Relaxed crystal structures

CsBeVS3 (P21/m), relaxed in r2SCAN:
{"group": "P2_1/m", "cell": {"a": 9.051, "b": 3.626, "c": 9.337, "beta": 117.78}, "sites": [["Cs", "2e", 0.2168, 0.25, 0.2485], ["Be", "2e", 0.0855, 0.25, 0.6077], ["V", "2e", 0.6487, 0.25, 0.1209], ["S", "2e", 0.1518, 0.25, 0.8504], ["S", "2e", 0.513, 0.25, 0.8431], ["S", "2e", 0.8206, 0.25, 0.4475]]}

CsBeVS3 (Cmcm), relaxed in r2SCAN:
{"group": "Cmcm", "cell": {"a": 3.585, "b": 15.318, "c": 9.676}, "sites": [["Cs", "4c", 0, 0.7382, 0.25], ["V", "4a", 0, 0, 0], ["Be", "4c", 0, 0.4655, 0.25], ["S", "8f", 0, 0.3973, 0.0622], ["S", "4c", 0, 0.0452, 0.25]]}

CsBeVS3 (C2221), relaxed in r2SCAN:
{"group": "C222_1", "cell": {"a": 9.627, "b": 11.992, "c": 5.543}, "sites": [["Cs", "4b", 0, 0.6727, 0.25], ["V", "4a", 0.1471, 0, 0], ["Be", "4a", 0.846, 0, 0], ["S", "4b", 0, 0.1006, 0.25], ["S", "8c", 0.2631, 0.8984, 0.2716]]}

CsBeVS3 (R3m), relaxed in r2SCAN:
{"group": "R3m", "cell": {"a": 3.617, "c": 32.209}, "sites": [["S", "3a", 0, 0, 0], ["V", "3a", 0, 0, 0.3745], ["S", "3a", 0, 0, 0.7481], ["Be", "3a", 0, 0, 0.8131], ["S", "3a", 0, 0, 0.1676], ["Cs", "3a", 0, 0, 0.5854]]}

CsBeVS3 (P63/mmc), relaxed in r2SCAN:
{"group": "P6_3/mmc", "cell": {"a": 6.809, "c": 6.425}, "sites": [["Cs", "2c", "1/3", "2/3", 0.25], ["Be", "2d", "1/3", "2/3", 0.75], ["V", "2a", 0, 0, 0], ["S", "6h", 0.8389, 0.6778, 0.25]]}

CsBeVS3 (C2/m), relaxed in r2SCAN:
{"group": "C2/m", "cell": {"a": 17.146, "b": 3.616, "c": 11.518, "beta": 133.18}, "sites": [["S", "4i", 0.3215, 0, 0.18], ["S", "4i", 0.179, 0.5, 0.2455], ["S", "4i", 0.0534, 0, 0.9142], ["V", "4i", 0.1918, 0.5, 0.035], ["Be", "4i", 0.0924, 0, 0.1335], ["Cs", "4i", 0.0976, 0.5, 0.4442]]}

CsBeVS3 (Pnma), relaxed in r2SCAN:
{"group": "Pnma", "cell": {"a": 15.709, "b": 3.629, "c": 9.471}, "sites": [["Cs", "4c", 0.2655, 0.25, 0.0207], ["V", "4c", 0.9846, 0.25, 0.1344], ["Be", "4c", 0.0125, 0.25, 0.5982], ["S", "4c", 0.102, 0.25, 0.7571], ["S", "4c", 0.9162, 0.25, 0.9209], ["S", "4c", 0.0623, 0.25, 0.3867]]}

CsBeVS3 (P21/m), relaxed in r2SCAN:
{"group": "P2_1/m", "cell": {"a": 19.134, "b": 3.634, "c": 12.734, "beta": 141.36}, "sites": [["Be", "2e", 0.0511, 0.25, 0.0046], ["Be", "2e", 0.162, 0.75, 0.0272], ["S", "2e", 0.12, 0.75, 0.1531], ["S", "2e", 0.0817, 0.25, 0.8814], ["S", "2e", 0.3273, 0.75, 0.1947], ["V", "2e", 0.2928, 0.25, 0.0226], ["S", "2e", 0.2205, 0.75, 0.827], ["S", "2e", 0.47, 0.25, 0.1708], ["V", "2e", 0.4095, 0.75, -0.0155], ["S", "2e", 0.3885, 0.25, 0.8335], ["Cs", "2e", 0.3774, 0.25, 0.4855], ["Cs", "2e", 0.1158, 0.25, 0.4994]]}

CsBeVS3 (Cmcm), relaxed in HSE06:
{"group": "Cmcm", "cell": {"a": 3.593, "b": 15.326, "c": 9.658}, "sites": [["Cs", "4c", 0, 0.7386, 0.25], ["V", "4a", 0, 0, 0], ["Be", "4c", 0, 0.4656, 0.25], ["S", "8f", 0, 0.398, 0.0624], ["S", "4c", 0, 0.045, 0.25]]}

CsBeVS3 (P21/m), relaxed in HSE06:
{"group": "P2_1/m", "cell": {"a": 9.047, "b": 3.643, "c": 9.339, "beta": 117.39}, "sites": [["Cs", "2e", 0.2211, 0.25, 0.247], ["Be", "2e", 0.084, 0.25, 0.6069], ["V", "2e", 0.6592, 0.25, 0.1313], ["S", "2e", 0.1459, 0.25, 0.847], ["S", "2e", 0.5142, 0.25, 0.849], ["S", "2e", 0.8211, 0.25, 0.4479]]}
